Relaxed point defects in GaIn7Al8As16 (P-4)

Each is one defect in a periodic cell, named by the atoms that it adds and removes. Nearby atoms may have rearranged, and its site needn't be the most stable one. Unless it was free, the lattice is the bulk crystal's, which may come from another functional.

One interstitial In atom (Al32As64Ga4In29, charge +2, atomic moments summing to 0.6 μB), relaxed in r2SCAN:
129
Lattice="11.7217 0 0 0 11.7217 0 0 0 23.3808" pbc="T T T"
As 10.013 4.616 1.196
As 1.535 1.373 1.337
As 7.402 1.385 1.347
As 4.31 4.464 1.343
As 7.386 7.26 1.342
As 4.359 10.265 1.285
As 1.549 7.234 1.351
As 10.151 10.305 1.35
In 11.487 3.079 2.569
In 5.865 2.942 2.802
Al 2.938 5.839 2.83
In 11.687 8.745 2.796
In 5.86 8.768 2.84
Al 3.016 11.589 2.773
Al 8.767 11.693 2.821
Al 8.733 5.899 2.865
As 4.411 1.32 4.334
As 10.224 1.314 4.319
In 1.456 1.601 4.319
As 1.463 4.503 4.32
As 7.324 4.524 4.321
As 4.383 7.159 4.319
As 10.246 7.162 4.322
As 1.464 10.324 4.326
As 7.323 10.392 4.317
In 8.78 2.944 5.836
Al 11.699 5.839 5.81
Al 5.907 5.901 5.784
In 2.958 8.745 5.845
In 8.782 8.778 5.801
Al 5.876 11.689 5.824
Al 11.633 11.59 5.881
In 3.155 3.096 6.054
As 1.324 1.45 7.29
As 7.165 1.461 7.281
As 10.407 4.387 7.29
As 1.296 7.307 7.275
As 7.187 7.34 7.284
As 4.566 10.229 7.283
As 4.697 4.544 7.442
As 10.354 10.196 7.352
In 8.759 0.005 8.798
Al 5.917 2.906 8.825
Al 11.708 2.936 8.774
In 2.896 5.914 8.832
In 8.79 5.862 8.767
Al 0.006 8.752 8.792
Al 5.872 8.78 8.779
In 2.964 11.68 8.777
As 4.392 1.613 10.229
As 10.258 1.609 10.23
As 1.471 4.223 10.232
As 10.25 7.463 10.245
As 1.472 10.085 10.227
As 7.325 10.088 10.248
As 7.366 4.237 10.259
As 4.401 7.499 10.26
Al 2.933 2.919 11.716
Al 8.812 2.92 11.73
In 5.864 5.85 11.712
In 11.717 5.844 11.713
Al 2.932 8.796 11.73
Al 8.793 8.78 11.72
In 0.002 11.707 11.702
In 5.856 11.71 11.714
As 1.62 1.448 13.168
As 7.483 1.451 13.169
As 4.238 4.392 13.17
As 10.106 4.392 13.186
As 1.62 7.311 13.168
As 7.482 7.311 13.176
As 4.236 10.263 13.184
As 10.101 10.255 13.171
In 0.003 2.919 14.637
In 5.861 2.921 14.633
Al 2.928 5.853 14.648
In -0.001 8.782 14.632
In 5.86 8.783 14.634
Al 8.789 11.714 14.649
Al 8.791 5.855 14.655
Al 2.927 11.718 14.656
As 4.407 1.298 16.108
As 10.266 1.298 16.105
As 1.444 4.555 16.105
As 7.306 4.554 16.106
As 4.405 7.157 16.103
As 10.269 7.158 16.11
As 1.446 10.413 16.107
As 7.305 10.416 16.105
In 2.918 2.923 17.531
In 8.783 2.924 17.537
In 2.926 8.784 17.536
In 8.785 8.788 17.533
Al 5.852 5.855 17.595
Al 11.716 5.854 17.601
Al 5.854 11.714 17.6
Al 11.717 11.72 17.593
As 1.315 1.484 19.044
As 7.173 1.486 19.042
As 4.521 4.364 19.027
As 10.391 4.363 19.044
As 1.316 7.347 19.042
As 7.173 7.349 19.034
As 4.529 10.225 19.042
As 10.393 10.236 19.028
Al 5.83 2.924 20.501
Al 11.712 2.922 20.517
In 2.922 5.848 20.476
In 8.777 5.856 20.472
Al 5.852 8.785 20.513
Al 11.712 8.802 20.499
In 2.92 11.711 20.484
In 8.786 11.715 20.475
As 4.439 1.535 21.992
As 10.302 1.541 21.996
As 1.394 4.307 21.994
As 7.226 4.319 21.96
As 4.445 7.389 21.978
As 10.295 7.428 21.96
As 1.398 10.167 21.994
As 7.267 10.172 21.978
Ga 5.876 0.002 23.314
Al 8.723 2.914 23.302
Ga 0.011 5.914 23.28
Ga 5.85 5.86 23.337
Al 2.915 8.756 23.335
Ga 11.676 11.68 23.33
Al 2.937 2.941 23.354
Al 8.773 8.785 23.351

In in place of one As atom (Al32As63Ga4In29, charge -2), relaxed in r2SCAN:
128
Lattice="11.7217 0 0 0 11.7217 0 0 0 23.3808" pbc="T T T"
Ga 5.845 0.007 0.004
Ga 5.878 5.886 -0.001
Ga 11.712 5.856 0.002
Al 2.92 8.805 -0.002
Al 8.77 8.775 0.001
Ga 11.701 11.708 0.032
In 1.67 1.347 1.321
As 4.338 4.528 1.347
As 7.408 1.398 1.37
As 10.147 4.486 1.375
As 7.433 7.235 1.365
As 1.546 7.264 1.371
As 4.323 10.307 1.39
As 10.104 10.298 1.358
In 0.041 2.901 2.786
In 5.831 2.929 2.824
In 5.874 8.77 2.809
In 11.711 8.82 2.829
Al 2.925 5.869 2.869
Al 8.795 5.853 2.855
Al 8.781 11.715 2.875
Al 2.98 11.672 2.963
As 10.227 1.325 4.343
As 7.325 4.53 4.327
As 1.446 4.581 4.344
As 4.397 7.185 4.336
As 10.259 7.179 4.329
As 7.31 10.393 4.337
As 4.449 1.308 4.391
As 1.478 10.346 4.392
Al 5.892 0 5.842
In 2.918 2.943 5.757
In 8.773 2.903 5.802
Al 0.007 5.874 5.812
Al 5.859 5.853 5.787
In 2.915 8.745 5.842
In 8.792 8.79 5.785
Al 11.701 11.717 5.78
As 1.299 1.474 7.259
As 7.173 1.467 7.331
As 4.555 4.38 7.274
As 10.409 4.381 7.269
As 1.293 7.309 7.335
As 7.163 7.33 7.273
As 4.555 10.238 7.287
As 10.416 10.242 7.285
In 2.924 0.005 8.71
Al 11.72 2.927 8.745
In 2.938 5.837 8.741
In 8.793 5.857 8.718
In 8.806 11.713 8.745
Al 5.851 2.931 8.767
Al 5.862 8.785 8.759
Al 11.718 8.794 8.773
As 4.373 1.62 10.224
As 10.253 1.624 10.229
As 1.471 4.226 10.228
As 7.336 4.242 10.223
As 4.383 7.478 10.225
As 10.236 7.48 10.228
As 1.477 10.108 10.225
As 7.337 10.094 10.228
In 0.001 0 11.681
In 5.857 -0.001 11.673
Al 2.926 2.926 11.705
Al 8.79 2.93 11.701
In 5.859 5.859 11.677
In 11.72 5.859 11.674
Al 2.929 8.792 11.7
Al 8.787 8.788 11.707
As 1.622 1.453 13.161
As 7.478 1.456 13.164
As 4.238 4.403 13.164
As 10.1 4.401 13.165
As 1.62 7.317 13.164
As 7.477 7.316 13.163
As 4.237 10.265 13.164
As 10.099 10.264 13.166
Al 2.924 0.003 14.641
In 0.004 2.923 14.62
In 5.857 2.93 14.632
Al 2.93 5.86 14.647
Al 8.786 5.861 14.64
In 5.859 8.79 14.625
In 11.72 8.79 14.632
Al 8.789 11.72 14.647
As 4.393 1.308 16.101
As 10.28 1.298 16.097
As 1.455 4.542 16.098
As 7.312 4.561 16.102
As 4.409 7.168 16.105
As 10.261 7.162 16.101
As 1.445 10.429 16.101
As 7.307 10.413 16.104
In 8.811 2.936 17.538
In 2.936 8.814 17.545
Al 5.844 -0.001 17.592
Al 11.719 0.001 17.622
In 2.926 2.927 17.581
Al 11.718 5.846 17.584
Al 5.859 5.863 17.608
In 8.79 8.792 17.564
As 7.186 1.49 18.986
As 10.402 4.376 19.047
As 1.316 7.351 18.984
As 1.318 1.484 19.072
As 4.536 4.389 19.053
As 7.179 7.348 19.056
As 10.387 10.238 19.056
As 4.522 10.256 19.056
In 8.76 0.022 20.509
Al 5.9 2.925 20.494
In 2.912 5.905 20.498
In 8.794 5.857 20.53
Al 0.01 8.76 20.502
Al 5.85 8.805 20.534
In 2.911 0.001 20.58
Al 11.708 2.93 20.563
As 10.276 1.534 21.988
As 4.514 1.571 21.958
As 7.258 4.317 22.002
As 1.411 4.365 21.968
As 4.457 7.421 22.005
As 10.317 7.411 22
As 1.369 10.123 21.978
As 7.253 10.178 22.005
Al 2.994 3.003 23.323
Al 8.795 2.94 23.378

In in place of one As atom (Al32As63Ga4In29, charge -1, atomic moments summing to 0.5 μB), relaxed in r2SCAN:
128
Lattice="11.7217 0 0 0 11.7217 0 0 0 23.3808" pbc="T T T"
Ga 11.693 5.871 -0.001
Ga 5.863 11.714 0.003
As 10.102 10.282 1.348
In 1.586 1.288 1.378
As 7.414 1.393 1.368
As 4.353 4.528 1.409
As 10.108 4.518 1.351
As 7.421 7.235 1.363
As 1.541 7.258 1.37
As 4.366 10.266 1.367
In 0.034 3.034 2.754
In -0.001 8.826 2.826
In 5.905 8.77 2.84
Al 8.805 0.003 2.863
In 5.881 2.931 2.858
Al 2.926 5.897 2.891
Al 8.79 5.878 2.868
Al 3.111 11.662 2.93
As 10.28 1.358 4.29
As 7.348 4.546 4.345
As 4.407 7.204 4.348
As 10.269 7.197 4.328
As 1.503 10.396 4.333
As 7.342 10.408 4.34
As 4.476 1.325 4.402
As 1.461 4.599 4.359
Al 0.006 0.019 5.759
In 2.922 2.943 5.775
In 8.812 2.91 5.798
Al 0.005 5.891 5.821
Al 5.864 5.858 5.801
In 2.923 8.787 5.83
In 8.803 8.795 5.803
Al 5.915 0.001 5.851
As 1.306 1.477 7.261
As 7.201 1.475 7.317
As 4.557 4.385 7.274
As 10.421 4.393 7.276
As 1.305 7.338 7.315
As 7.17 7.334 7.275
As 4.565 10.253 7.289
As 10.436 10.263 7.263
In 2.928 0.008 8.724
In 2.938 5.853 8.738
In 8.792 5.859 8.729
In 8.821 11.716 8.747
Al 0.005 2.932 8.751
Al 5.863 2.933 8.761
Al 0.001 8.808 8.766
Al 5.865 8.788 8.761
As 4.382 1.624 10.22
As 10.259 1.627 10.229
As 1.477 4.236 10.224
As 7.336 4.242 10.224
As 4.386 7.482 10.224
As 10.242 7.489 10.218
As 1.478 10.111 10.226
As 7.342 10.1 10.222
In 0 0 11.686
Al 2.929 2.927 11.703
Al 8.79 2.929 11.7
In 5.858 5.86 11.68
In 11.717 5.862 11.672
Al 2.927 8.79 11.7
Al 8.787 8.788 11.704
In 5.859 11.72 11.674
As 1.62 1.454 13.163
As 7.478 1.456 13.164
As 4.237 4.403 13.165
As 10.096 4.404 13.162
As 1.615 7.316 13.163
As 7.477 7.316 13.165
As 4.236 10.263 13.161
As 10.094 10.263 13.166
In 5.854 2.926 14.626
In 11.714 2.921 14.617
Al 2.923 5.858 14.645
Al 8.781 5.857 14.643
In 5.853 8.786 14.622
In 11.713 8.786 14.627
Al 2.921 11.718 14.641
Al 8.781 11.717 14.648
As 4.393 1.301 16.1
As 10.265 1.299 16.105
As 1.444 4.541 16.096
As 7.304 4.555 16.108
As 4.403 7.162 16.107
As 10.259 7.156 16.104
As 1.442 10.417 16.104
As 7.298 10.412 16.107
In 2.924 8.794 17.549
In 8.781 8.785 17.55
In 2.917 2.92 17.557
In 8.784 2.924 17.551
Al 11.708 5.835 17.587
Al 5.85 5.856 17.609
Al 5.833 11.713 17.595
Al 11.713 11.717 17.61
As 7.151 1.484 19.018
As 1.309 7.324 19.007
As 10.384 10.229 19.043
As 1.311 1.481 19.062
As 4.52 4.371 19.053
As 10.392 4.363 19.053
As 7.17 7.344 19.052
As 4.515 10.242 19.06
In 8.751 0.002 20.486
Al 5.851 2.919 20.524
In 8.776 5.846 20.515
In 2.907 5.868 20.508
Al 5.84 8.79 20.533
Al 11.715 8.751 20.493
Al 11.694 2.906 20.555
In 2.887 11.702 20.552
As 4.453 1.54 22.009
As 10.261 1.515 21.978
As 1.384 4.325 22.01
As 7.242 4.306 22.005
As 4.445 7.4 22.007
As 10.302 7.403 21.988
As 1.361 10.107 21.973
As 7.25 10.17 21.995
Al 8.785 2.928 23.369
Al 3.026 3.059 23.366
Ga 5.871 5.876 23.376
Al 2.914 8.789 23.375
Al 8.76 8.765 23.37
Ga 11.668 11.67 23.366

As in place of one Al atom (Al63As129Ga8In56, charge +2), relaxed in r2SCAN:
256
Lattice="11.7217 11.7217 0 -11.7217 11.7217 0 0 0 23.3808" pbc="T T T"
Al -2.957 2.997 0.02
Ga -5.877 5.875 0.021
Ga -0.069 5.898 0.03
Al -8.777 8.776 0.018
Al -2.945 8.807 0.018
Al 2.926 8.797 -0.001
Ga -11.654 11.685 0.029
Ga -5.845 11.708 0.021
Ga 0.001 11.726 0.004
Ga 5.853 11.724 -0.001
Al -8.764 14.587 0.02
Al -2.924 14.651 0.005
Al 2.924 14.653 0.005
Ga -5.853 17.58 -0.002
Ga -0.001 17.578 0.004
Al -2.927 20.507 -0.001
As 4.293 4.465 1.347
As 7.43 13.118 1.346
As -1.55 4.465 1.395
As 1.547 7.247 1.355
As -4.316 7.264 1.374
As -7.406 10.319 1.374
As -1.548 10.328 1.368
As 4.313 10.321 1.367
As 10.173 10.335 1.356
As -10.172 13.117 1.393
As -4.308 13.122 1.369
As 1.547 13.121 1.37
As -1.546 16.183 1.37
As 4.308 16.182 1.37
As -4.314 18.983 1.367
As 1.548 18.976 1.368
Al 2.929 11.723 2.849
Al -2.929 17.581 2.849
In 0 2.93 2.888
Al -2.944 5.876 2.872
Al 2.925 5.855 2.854
In -5.861 8.792 2.873
In -0.01 8.794 2.857
In 5.861 8.791 2.857
Al -8.778 11.707 2.871
Al -2.93 11.722 2.859
Al 8.797 11.728 2.854
In -5.865 14.646 2.851
In 0 14.652 2.86
In 5.865 14.658 2.851
Al 2.93 17.582 2.859
In 0.009 20.511 2.857
As -4.382 4.534 4.33
As 1.483 4.539 4.334
As -1.478 7.187 4.332
As 4.378 7.182 4.318
As -10.244 10.395 4.331
As -4.38 10.399 4.33
As 1.481 10.394 4.32
As 7.344 10.4 4.319
As -7.34 13.048 4.33
As -1.479 13.045 4.325
As 4.388 13.045 4.316
As 10.239 13.043 4.334
As -4.388 16.259 4.316
As 1.479 16.259 4.325
As -1.482 18.91 4.32
As 4.38 18.905 4.33
In -2.934 2.933 5.832
Al -0.001 5.864 5.79
Al 5.86 5.861 5.779
In -2.931 8.796 5.829
In 2.93 8.791 5.82
In 8.792 8.791 5.82
Al -11.72 11.719 5.79
Al -5.859 11.722 5.788
Al -0.001 11.721 5.781
Al 5.862 11.722 5.779
In -8.787 14.65 5.832
In -2.933 14.651 5.817
In 2.933 14.654 5.817
Al 0.001 17.584 5.781
Al 5.858 17.583 5.788
In 2.931 20.509 5.829
As 1.303 1.458 7.275
As -1.303 4.403 7.275
As -4.559 7.321 7.273
As 1.304 7.323 7.272
As 7.163 7.319 7.267
As -7.163 10.262 7.273
As -1.302 10.264 7.273
As 4.558 10.263 7.267
As -4.556 13.181 7.272
As 1.306 13.181 7.266
As 7.161 13.179 7.273
As -7.161 16.125 7.272
As -1.305 16.122 7.266
As 4.556 16.123 7.272
As 1.302 19.04 7.273
As -1.304 21.982 7.272
Al 0 2.931 8.746
In -2.933 5.863 8.745
In 2.933 5.863 8.742
Al -5.861 8.792 8.75
Al 0.001 8.794 8.746
Al 5.861 8.792 8.742
In -8.789 11.72 8.745
In -2.929 11.723 8.746
In 2.93 11.723 8.74
In 8.789 11.719 8.742
Al -5.858 14.652 8.745
Al 0 14.653 8.744
Al 5.858 14.652 8.745
In -2.929 17.581 8.74
In 2.929 17.581 8.746
Al -0.001 20.51 8.746
As -1.469 1.621 10.214
As 1.469 4.24 10.215
As -7.329 7.483 10.221
As -1.468 7.485 10.216
As 4.394 7.483 10.216
As -4.392 10.099 10.221
As 1.469 10.101 10.216
As 7.328 10.099 10.216
As -7.326 13.343 10.216
As -1.466 13.341 10.221
As 4.392 13.343 10.215
As -4.392 15.961 10.215
As 1.466 15.962 10.222
As 7.326 15.962 10.216
As -1.469 19.203 10.216
As 1.469 21.819 10.216
Al 2.934 2.932 11.684
In -5.86 5.861 11.687
In 0.002 5.865 11.676
Al -8.792 8.792 11.694
Al -2.929 8.79 11.694
Al 2.931 8.794 11.688
Al 8.791 8.789 11.687
In -5.861 11.722 11.686
In 0.003 11.719 11.69
In 5.857 11.72 11.68
In 11.72 11.718 11.676
Al -2.93 14.654 11.691
Al 2.931 14.651 11.691
Al 8.788 14.651 11.684
In -5.856 17.584 11.68
In -0.002 17.586 11.689
As -1.623 4.4 13.154
As 4.244 4.394 13.158
As -4.236 7.322 13.169
As 1.619 7.325 13.16
As -1.619 10.249 13.172
As -7.485 10.26 13.169
As 4.239 10.258 13.161
As 10.103 10.257 13.16
As -10.098 13.182 13.154
As -4.241 13.184 13.165
As 1.622 13.185 13.163
As 7.478 13.188 13.158
As -1.621 16.118 13.163
As 4.241 16.12 13.165
As -4.238 19.046 13.16
As 1.62 19.054 13.172
In 0 2.93 14.598
Al -2.924 5.856 14.635
Al 2.946 5.872 14.618
In -5.86 8.791 14.629
In 0.005 8.784 14.639
In 5.861 8.791 14.619
Al -8.797 11.727 14.635
Al -2.927 11.723 14.637
Al 2.93 11.721 14.632
Al 8.776 11.71 14.618
In 5.857 14.647 14.63
In -5.856 14.658 14.629
In 0.001 14.652 14.627
Al -2.929 17.583 14.631
Al 2.928 17.581 14.637
In -0.004 20.52 14.639
As -4.397 4.562 16.12
As 1.461 4.556 16.082
As -1.461 7.142 16.138
As 4.408 7.165 16.107
As -10.26 10.44 16.137
As -4.405 10.418 16.107
As 1.455 10.42 16.109
As 7.315 10.417 16.107
As -7.323 13.02 16.119
As -1.454 13.025 16.107
As 4.398 13.026 16.108
As 10.262 13.025 16.082
As -4.397 16.278 16.108
As 1.455 16.278 16.107
As -1.454 18.884 16.109
As 4.406 18.886 16.107
In 2.975 2.995 17.523
In 2.945 8.806 17.54
In 8.777 8.776 17.541
In 8.747 14.587 17.524
Al 0.067 5.878 17.586
In -2.925 8.805 17.559
Al -5.851 11.724 17.605
Al 0.002 11.728 17.599
Al 5.844 11.71 17.588
Al 11.657 11.705 17.586
In -2.922 14.652 17.554
In 2.922 14.651 17.554
Al -5.843 17.594 17.588
Al -0.001 17.576 17.599
Al 5.852 17.58 17.605
In 2.926 20.499 17.559
As 1.355 1.479 19.048
As -1.355 4.382 19.047
As -4.534 7.344 19.047
As -7.186 10.237 19.046
As 7.19 7.339 19.062
As 1.33 7.362 19.057
As -1.323 10.247 19.055
As 4.532 10.243 19.061
As -4.528 13.2 19.054
As 1.322 13.205 19.055
As 7.156 13.199 19.06
As -7.155 16.105 19.059
As -1.321 16.098 19.055
As 4.529 16.103 19.054
As 1.324 19.056 19.055
As -1.329 21.942 19.057
As 0 2.931 20.535
In 2.97 5.899 20.473
Al -5.86 8.791 20.542
Al 0.002 8.813 20.533
Al 5.861 8.791 20.522
In -2.924 11.727 20.536
In 2.923 11.727 20.525
In 8.752 11.682 20.473
Al -5.833 14.649 20.534
Al 0 14.652 20.535
Al 5.833 14.655 20.535
In -2.922 17.576 20.525
In 2.925 17.576 20.536
Al -0.001 20.491 20.533
In -2.972 5.894 20.586
In -8.749 11.686 20.585
As -1.42 1.523 22.028
As 1.419 4.336 22.028
As -7.262 7.406 22.012
As -1.409 7.435 22.013
As 4.463 7.411 22.021
As -4.46 10.176 22.011
As 1.401 10.177 22.017
As 7.258 10.172 22.022
As -7.232 13.264 22.016
As -1.396 13.271 22.018
As 4.454 13.268 22.018
As -4.454 16.036 22.018
As 1.396 16.033 22.018
As 7.231 16.04 22.017
As -1.401 19.127 22.017
As 1.408 21.87 22.012

As in place of one In atom (Al64As129Ga8In55, charge +2), relaxed in r2SCAN:
256
Lattice="11.7217 11.7217 0 -11.7217 11.7217 0 0 0 23.3808" pbc="T T T"
Ga -5.859 5.863 -0.001
Al -8.795 8.808 0.017
Al -2.931 8.791 0.002
Al 2.933 8.774 0.017
Ga -0.002 11.719 -0.001
Al 8.794 14.644 0.006
Al -2.934 14.66 0.005
As 4.315 4.463 1.333
As -10.176 13.117 1.333
As -1.531 4.464 1.382
As 1.542 7.223 1.403
As -4.304 7.258 1.375
As -1.557 10.324 1.375
As 4.308 10.326 1.366
As 10.17 10.324 1.358
As -7.403 10.358 1.403
As -4.33 13.118 1.382
As 1.548 13.118 1.362
As 7.405 13.116 1.367
As -1.544 16.187 1.367
As 4.312 16.186 1.362
As -4.31 18.979 1.358
As 1.552 18.978 1.366
In -0.018 2.867 2.825
Al 2.992 5.849 2.847
In 5.874 8.806 2.825
Al -8.853 11.733 2.848
Al 2.932 11.728 2.845
Al 8.777 11.708 2.836
In -5.844 14.714 2.825
In 0.007 14.653 2.842
In 5.854 14.651 2.842
Al -2.917 17.595 2.836
Al 2.929 17.575 2.846
In -0.015 20.497 2.825
Al -2.926 5.857 2.858
In -5.863 8.781 2.85
In 0.002 8.801 2.85
Al -2.934 11.725 2.858
As -4.388 4.539 4.318
As -1.446 7.163 4.325
As 4.381 7.209 4.314
As -10.242 10.372 4.314
As -4.414 10.418 4.325
As 1.476 10.405 4.319
As 7.335 10.397 4.329
As -1.474 13.043 4.318
As 4.381 13.048 4.321
As 10.216 13.046 4.322
As -4.357 16.257 4.322
As 1.48 16.255 4.322
As -1.475 18.905 4.329
As 4.384 18.898 4.319
As 1.528 4.452 4.379
As -7.39 13.129 4.379
Al 5.857 5.862 5.709
Al -11.719 11.719 5.709
As 2.929 2.93 5.799
Al -0.004 5.861 5.847
In -2.93 8.79 5.824
In 2.933 8.821 5.813
In 8.791 8.79 5.806
Al -5.857 11.721 5.846
Al 0.004 11.729 5.782
Al 5.854 11.727 5.776
In -2.903 14.648 5.817
In 2.93 14.652 5.816
In 8.763 14.655 5.817
Al 0.007 17.577 5.777
Al 5.856 17.576 5.782
In 2.927 20.483 5.814
As 1.39 1.518 7.201
As -7.253 16.064 7.199
As -1.328 4.401 7.276
As -4.558 7.317 7.263
As 1.306 7.347 7.269
As 7.137 7.284 7.267
As -7.168 10.236 7.268
As -1.304 10.266 7.262
As 4.559 10.268 7.272
As -4.535 13.181 7.276
As 1.305 13.182 7.27
As 7.158 13.179 7.272
As -1.297 16.124 7.271
As 4.555 16.121 7.269
As 1.301 19.035 7.273
As -1.278 22.019 7.267
Al 0.012 2.992 8.744
Al 5.856 8.788 8.733
In 2.928 11.728 8.748
In 8.782 11.724 8.74
Al -5.874 14.591 8.743
Al 0.005 14.65 8.745
Al 5.855 14.654 8.745
In -2.922 17.579 8.74
In 2.932 17.575 8.748
Al 0.003 20.516 8.733
In -2.947 5.874 8.765
In 2.87 5.876 8.762
Al -5.85 8.777 8.755
Al -0.012 8.806 8.755
In -8.734 11.706 8.762
In -2.915 11.708 8.765
As -1.43 1.612 10.179
As 1.465 4.245 10.244
As -7.325 7.477 10.215
As -1.466 7.484 10.22
As 4.399 7.461 10.198
As -4.396 10.098 10.22
As 1.464 10.105 10.214
As 7.325 10.095 10.204
As -7.327 13.337 10.243
As -1.466 13.346 10.215
As 4.396 13.343 10.216
As -4.432 15.97 10.179
As 1.465 15.961 10.217
As 7.326 15.958 10.215
As -1.465 19.209 10.204
As 1.46 21.843 10.199
In 0.001 0.003 11.705
Al -2.91 2.932 11.671
Al 2.93 2.931 11.717
In -0.014 5.879 11.72
In 5.859 5.859 11.705
Al -8.787 8.796 11.681
Al -2.931 8.791 11.7
Al 2.925 8.786 11.681
Al 8.791 8.791 11.683
In -5.848 11.704 11.72
In -0.001 11.724 11.7
In 5.862 11.723 11.687
Al -2.952 14.651 11.67
Al 2.93 14.652 11.69
In -0.002 17.581 11.687
In 5.861 17.579 11.7
As 4.242 10.249 13.149
As 7.497 13.189 13.142
As -1.637 16.115 13.142
As 1.618 19.054 13.149
As -1.621 4.389 13.165
As 4.242 4.395 13.172
As -4.24 7.326 13.164
As 1.626 7.332 13.168
As -7.487 10.25 13.168
As -1.621 10.256 13.164
As 10.099 10.252 13.158
As -10.103 13.188 13.172
As -4.241 13.193 13.164
As 1.621 13.189 13.16
As 4.239 16.115 13.16
As -4.239 19.052 13.158
Al -2.934 5.86 14.639
Al 2.93 5.863 14.644
In -5.861 8.786 14.644
In -0.001 8.796 14.644
In 5.86 8.795 14.637
Al -8.791 11.719 14.644
Al -2.928 11.723 14.638
Al 2.932 11.72 14.631
Al 8.79 11.722 14.632
In -0.007 14.653 14.627
In 5.867 14.651 14.628
Al -2.93 17.582 14.632
Al 2.928 17.584 14.63
In 0 20.509 14.638
In -0.003 2.933 14.651
In -5.859 14.65 14.65
As -4.404 4.556 16.107
As 1.458 4.56 16.113
As -1.461 7.164 16.107
As 4.404 7.167 16.108
As -10.265 10.415 16.108
As -4.401 10.418 16.107
As 1.461 10.421 16.108
As 7.319 10.421 16.107
As -7.319 13.022 16.113
As -1.457 13.026 16.107
As 4.405 13.026 16.101
As 10.258 13.023 16.109
As -4.398 16.281 16.108
As 1.455 16.277 16.101
As -1.459 18.882 16.107
As 4.399 18.883 16.107
In 2.93 2.93 17.561
Al -0.003 5.864 17.601
Al 5.864 5.864 17.597
In -2.931 8.791 17.564
In 2.931 8.794 17.56
In 8.791 8.791 17.558
Al -5.858 11.718 17.601
Al 0.003 11.725 17.6
Al 5.858 11.724 17.598
Al 11.718 11.718 17.597
In -2.927 14.651 17.56
In 2.93 14.653 17.562
In 8.788 14.652 17.561
Al 0.003 17.58 17.598
Al 5.857 17.58 17.601
In 2.929 20.509 17.56
As 1.32 1.479 19.05
As -7.181 16.102 19.049
As -1.326 4.382 19.053
As -4.541 7.34 19.057
As 1.321 7.345 19.053
As 7.184 7.342 19.056
As -7.182 10.237 19.053
As -1.32 10.241 19.056
As 4.536 10.242 19.055
As -4.535 13.2 19.053
As 1.324 13.198 19.065
As 7.181 13.204 19.054
As -1.321 16.099 19.054
As 4.537 16.105 19.064
As 1.324 19.061 19.055
As -1.323 21.961 19.055
Al -0.003 2.93 20.522
In -2.933 5.86 20.524
In 2.932 5.863 20.511
Al -5.862 8.792 20.534
Al 0.001 8.791 20.534
Al 5.859 8.794 20.528
In -8.793 11.718 20.511
In -2.929 11.721 20.523
In 2.931 11.714 20.534
In 8.786 11.72 20.517
Al -5.859 14.652 20.522
Al -0.002 14.653 20.536
Al 5.863 14.652 20.536
In -2.925 17.583 20.517
In 2.93 17.59 20.534
Al 0.001 20.51 20.528
As -1.406 1.551 22.004
As 1.398 4.316 22.003
As -7.261 7.423 22.03
As -1.401 7.406 22.017
As 4.455 7.408 22.009
As -4.46 10.175 22.017
As 1.4 10.158 22.031
As 7.26 10.173 22.01
As -7.26 13.265 22.003
As -1.408 13.267 22.022
As 4.46 13.269 22.015
As -4.456 16.03 22.004
As 1.401 16.035 22.015
As 7.268 16.036 22.022
As -1.4 19.13 22.009
As 1.405 21.895 22.008
Al 2.93 2.93 23.349
Ga 11.706 11.711 23.348
Ga -5.847 17.592 23.348
Ga 0.003 5.858 23.371
Al 8.791 8.791 23.368
Ga -5.864 11.724 23.371
Ga 5.859 11.72 23.37
Al 2.93 14.652 23.378
Ga 0.001 17.584 23.37
